Relaxed structures: Cu6TaVTe8

In Cu6TaVTe8, every Ta atom was replaced by Nb or Sb. Each began in the structure of Cu6TaVTe8, and the atoms and the lattice relaxed within its symmetry.

Cu6NbVTe8 (P-4m2), relaxed in PBEsol (GPAW):
{"group": "P-4m2", "cell": {"a": 8.244, "c": 5.83}, "sites": [["Cu", "1a", 0, 0, 0], ["Cu", "1b", 0.5, 0.5, 0], ["Cu", "4i", 0.2498, 0.2498, 0.5], ["Nb", "1c", 0.5, 0.5, 0.5], ["Te", "4j", 0, 0.2535, 0.2463], ["Te", "4k", 0.2377, 0.5, 0.7622], ["V", "1d", 0, 0, 0.5]]}

Cu6SbVTe8 (P-4m2), relaxed in PBEsol (GPAW):
{"group": "P-4m2", "cell": {"a": 8.155, "c": 5.747}, "sites": [["Cu", "1a", 0, 0, 0], ["Cu", "1b", 0.5, 0.5, 0], ["Cu", "4i", 0.2553, 0.2553, 0.5], ["Sb", "1c", 0.5, 0.5, 0.5], ["Te", "4j", 0, 0.2572, 0.2459], ["Te", "4k", 0.2032, 0.5, 0.7877], ["V", "1d", 0, 0, 0.5]]}
